Relaxed crystal structures

KNH2 (P21/m), relaxed in r2SCAN+D3:
{"group": "P2_1/m", "cell": {"a": 4.504, "b": 3.706, "c": 6.094, "beta": 95.58}, "sites": [["K", "2e", 0.2224, 0.25, 0.3088], ["N", "2e", 0.2754, 0.25, 0.7668], ["H", "4f", 0.3036, 0.0378, 0.8742]]}

Li2NH (P21/m), relaxed in r2SCAN+D3:
{"group": "P2_1/m", "cell": {"a": 3.337, "b": 3.45, "c": 5.227, "beta": 89.17}, "sites": [["Li", "2e", 0.7417, 0.25, 0.0071], ["Li", "2e", 1.0728, 0.25, 0.6323], ["N", "2e", 0.199, 0.25, 0.2338], ["H", "2e", 0.4602, 0.25, 0.3356]]}

Li2NH (Pmmn), relaxed in r2SCAN+D3:
{"group": "Pmmn", "origin": 2, "cell": {"a": 3.49, "b": 5.341, "c": 3.361}, "sites": [["Li", "4e", 0.25, 0.5378, 0.2021], ["N", "2a", 0.25, 0.25, 0.7984], ["H", "2a", 0.25, 0.25, 0.4942]]}

NaNH2 (Pmmn), relaxed in r2SCAN+D3:
{"group": "Pmmn", "origin": 2, "cell": {"a": 3.313, "b": 3.885, "c": 5.617}, "sites": [["Na", "2a", 0.25, 0.25, 0.1701], ["N", "2a", 0.25, 0.25, 0.7443], ["H", "4f", 0.0165, 0.25, 0.6258]]}

NaNH2 (C2/c), relaxed in r2SCAN+D3:
{"group": "C2/c", "cell": {"a": 3.304, "b": 12.215, "c": 3.863, "beta": 85.36}, "sites": [["Na", "4e", 0, 0.3271, 0.25], ["N", "4e", 0, 0.1303, 0.25], ["H", "8f", 0.2145, 0.0754, 0.3143]]}

NaNH2 (Pmmn), relaxed in r2SCAN+D3:
{"group": "Pmmn", "origin": 2, "cell": {"a": 3.626, "b": 4.664, "c": 4.919}, "sites": [["Na", "2b", 0.25, 0.75, 0.0941], ["N", "2a", 0.25, 0.25, 0.233], ["H", "4f", 0.0342, 0.25, 0.3666]]}

NaNH2 (Cmcm), relaxed in r2SCAN+D3:
{"group": "Cmcm", "cell": {"a": 3.281, "b": 6.188, "c": 6.859}, "sites": [["Na", "4a", 0, 0, 0], ["N", "4c", 0, 0.3469, 0.25], ["H", "8g", 0.2385, 0.241, 0.25]]}

NaNH2 (Amm2), relaxed in r2SCAN+D3:
{"group": "Amm2", "cell": {"a": 3.6, "b": 3.279, "c": 5.937}, "sites": [["Na", "2a", 0, 0, 0], ["N", "2b", 0.5, 0, 0.3577], ["H", "4e", 0.5, 0.2374, 0.2462]]}

LiNH2 (P2/c), relaxed in r2SCAN+rVV10:
{"group": "P2/n", "cell": {"a": 3.315, "b": 5.111, "c": 3.821, "beta": 96.59}, "sites": [["Li", "2f", 0.25, 0.0488, 0.75], ["N", "2e", 0.25, 0.2029, 0.25], ["H", "4g", 0.0275, 0.3309, 0.1545]]}

NaNH2 (C2/c), relaxed in r2SCAN+D3:
{"group": "C2/c", "cell": {"a": 5.239, "b": 5.533, "c": 5.02, "beta": 103.72}, "sites": [["Na", "4e", 0, 0.8302, 0.25], ["N", "4e", 0, 0.2662, 0.25], ["H", "8f", 0.1099, 0.3833, 0.3881]]}

NaNH2 (C2/m), relaxed in r2SCAN+rVV10:
{"group": "C2/m", "cell": {"a": 6.263, "b": 4.174, "c": 6.514, "beta": 121.96}, "sites": [["Na", "2a", 0, 0, 0], ["Na", "2c", 0, 0, 0.5], ["N", "4i", 0.4835, 0, 0.2556], ["H", "4i", 0.6136, 0, 0.4375], ["H", "4i", 0.5933, 0, 0.1827]]}

NaNH2 (C2/c), relaxed in r2SCAN:
{"group": "C2/c", "cell": {"a": 5.307, "b": 5.621, "c": 5.059, "beta": 103.67}, "sites": [["Na", "4e", 0, 0.8319, 0.25], ["N", "4e", 0, 0.2631, 0.25], ["H", "8f", 0.1089, 0.3786, 0.3866]]}

NaNH2 (C2), relaxed in r2SCAN+D3:
{"group": "C2", "cell": {"a": 5.252, "b": 4.726, "c": 3.535, "beta": 117.66}, "sites": [["Na", "2a", 0, 0, 0], ["N", "2b", 0, 0.3402, 0.5], ["H", "4c", 0.0757, 0.4762, 0.3501]]}

NaNH2 (Ama2), relaxed in r2SCAN+rVV10:
{"group": "Ama2", "cell": {"a": 6.948, "b": 5.74, "c": 3.502}, "sites": [["Na", "4a", 0, 0, 0], ["N", "4b", 0.25, 0.3348, 0.9567], ["H", "4b", 0.25, 0.261, 0.2225], ["H", "4b", 0.25, 0.5078, 1.0298]]}

CuNH2 (P21/m), relaxed in r2SCAN+rVV10:
{"group": "P2_1/m", "cell": {"a": 3.433, "b": 5.279, "c": 4.422, "beta": 105.43}, "sites": [["Cu", "2a", 0, 0, 0], ["N", "2e", 1.2008, 0.25, 0.296], ["H", "2e", 0.507, 0.25, 0.3741], ["H", "2e", 0.1027, 0.25, 0.495]]}

Ca2NH (I41/amd), relaxed in r2SCAN+D3:
{"group": "I4_1/amd", "origin": 2, "cell": {"a": 4.889, "c": 10.313}, "sites": [["Ca", "8e", 0, 0.25, 0.1031], ["N", "4a", 0, 0.75, 0.125], ["H", "4b", 0, 0.25, 0.375]]}

Mg2NF (I41/amd), relaxed in r2SCAN+D3:
{"group": "I4_1/amd", "origin": 2, "cell": {"a": 4.158, "c": 9.952}, "sites": [["Mg", "8e", 0, 0.25, 0.0882], ["N", "4a", 0, 0.75, 0.125], ["F", "4b", 0, 0.25, 0.375]]}
